Relaxed crystal structures

NaLi16Tl15Zn16S32 (P1), relaxed in r2SCANh:
{"group": "P1", "cell": {"a": 13.321, "b": 11.19, "c": 11.19, "alpha": 89.59, "beta": 90.13, "gamma": 90.12}, "sites": [["Li", "1a", 0, 0, 0], ["Li", "1a", 0.498, -0.0021, 0.2475], ["Li", "1a", -0.0008, -0.0012, 0.4996], ["Li", "1a", 0.4984, -0.0016, 0.7497], ["Li", "1a", -0.0001, 0.2477, 0.75], ["Li", "1a", 0.5002, 0.2479, -0.0008], ["Li", "1a", 0.0002, 0.2501, 0.2502], ["Li", "1a", 0.4993, 0.2473, 0.4985], ["Li", "1a", -0.0015, 0.5001, 0.5014], ["Li", "1a", 0.4978, 0.4961, 0.7491], ["Li", "1a", 0.0004, 0.4978, 0.0001], ["Li", "1a", 0.5001, 0.499, 0.2503], ["Li", "1a", -0.0015, 0.7491, 0.2501], ["Li", "1a", 0.4992, 0.749, 0.5002], ["Li", "1a", -0.0008, 0.7496, 0.7511], ["Li", "1a", 0.4993, 0.7472, -0.0014], ["Na", "1a", 0.2497, 0.1886, 0.9408], ["Tl", "1a", 0.7486, 0.1404, 0.1409], ["Tl", "1a", 0.2486, 0.1062, 0.3607], ["Tl", "1a", 0.7488, 0.1075, 0.6078], ["Tl", "1a", 0.2486, 0.3545, 0.6115], ["Tl", "1a", 0.7486, 0.3578, 0.8573], ["Tl", "1a", 0.2489, 0.4059, 0.1584], ["Tl", "1a", 0.7484, 0.3903, 0.3906], ["Tl", "1a", 0.2486, 0.6479, 0.4001], ["Tl", "1a", 0.7488, 0.6408, 0.641], ["Tl", "1a", 0.2486, 0.6082, 0.8588], ["Tl", "1a", 0.7486, 0.608, 0.1059], ["Tl", "1a", 0.2487, 0.8595, 0.1068], ["Tl", "1a", 0.7488, 0.8582, 0.3574], ["Tl", "1a", 0.2492, 0.8976, 0.6501], ["Tl", "1a", 0.7489, 0.8918, 0.8904], ["Zn", "1a", -0.0017, 0, 0.7512], ["Zn", "1a", 0.497, -0.0013, -0.0009], ["Zn", "1a", -0.0015, -0.0014, 0.2484], ["Zn", "1a", 0.4978, -0.0025, 0.4983], ["Zn", "1a", -0.0026, 0.2479, 0.4996], ["Zn", "1a", 0.497, 0.2462, 0.7484], ["Zn", "1a", -0.0035, 0.2497, 0.0009], ["Zn", "1a", 0.4963, 0.249, 0.2491], ["Zn", "1a", -0.0037, 0.5004, 0.2516], ["Zn", "1a", 0.4978, 0.4993, 0.5007], ["Zn", "1a", -0.0015, 0.4972, 0.7497], ["Zn", "1a", 0.4962, 0.4961, -0.0013], ["Zn", "1a", -0.0025, 0.7485, -0.0009], ["Zn", "1a", 0.4979, 0.7478, 0.2489], ["Zn", "1a", -0.0026, 0.7503, 0.5015], ["Zn", "1a", 0.4977, 0.7487, 0.7504], ["S", "1a", 0.098, 0.8746, 0.8761], ["S", "1a", 0.3983, 0.873, 0.8747], ["S", "1a", 0.5975, 0.8732, 0.1238], ["S", "1a", 0.8987, 0.8739, 0.1239], ["S", "1a", 0.0976, 0.8742, 0.3751], ["S", "1a", 0.3986, 0.8725, 0.3733], ["S", "1a", 0.5979, 0.8738, 0.6251], ["S", "1a", 0.8984, 0.8748, 0.626], ["S", "1a", 0.098, 0.1241, 0.6249], ["S", "1a", 0.3983, 0.122, 0.6228], ["S", "1a", 0.5981, 0.123, 0.8743], ["S", "1a", 0.898, 0.1242, 0.8752], ["S", "1a", 0.0988, 0.1254, 0.1242], ["S", "1a", 0.3971, 0.1235, 0.1226], ["S", "1a", 0.597, 0.1231, 0.3727], ["S", "1a", 0.8991, 0.1233, 0.3732], ["S", "1a", 0.0969, 0.3756, 0.3765], ["S", "1a", 0.3987, 0.3738, 0.3751], ["S", "1a", 0.5974, 0.3725, 0.6244], ["S", "1a", 0.8986, 0.3727, 0.6249], ["S", "1a", 0.0988, 0.372, 0.8758], ["S", "1a", 0.397, 0.3698, 0.8735], ["S", "1a", 0.5972, 0.3734, 0.1247], ["S", "1a", 0.898, 0.3745, 0.1256], ["S", "1a", 0.097, 0.6245, 0.126], ["S", "1a", 0.3987, 0.6225, 0.1238], ["S", "1a", 0.598, 0.624, 0.3753], ["S", "1a", 0.8977, 0.6251, 0.3763], ["S", "1a", 0.0975, 0.6246, 0.6263], ["S", "1a", 0.3986, 0.6234, 0.6251], ["S", "1a", 0.5969, 0.6212, 0.8743], ["S", "1a", 0.8992, 0.622, 0.8744]]}
